Relaxed crystal structures

HgB2O4 (C2/c), relaxed in r2SCAN:
{"group": "C2/c", "cell": {"a": 13.335, "b": 4.373, "c": 5.961, "beta": 112.14}, "sites": [["Hg", "4e", 0, 0.2573, 0.25], ["B", "8f", 0.1966, 0.8239, 0.2012], ["O", "8f", 0.0934, 0.7216, 0.1129], ["O", "8f", 0.2135, 0.1379, 0.2088]]}
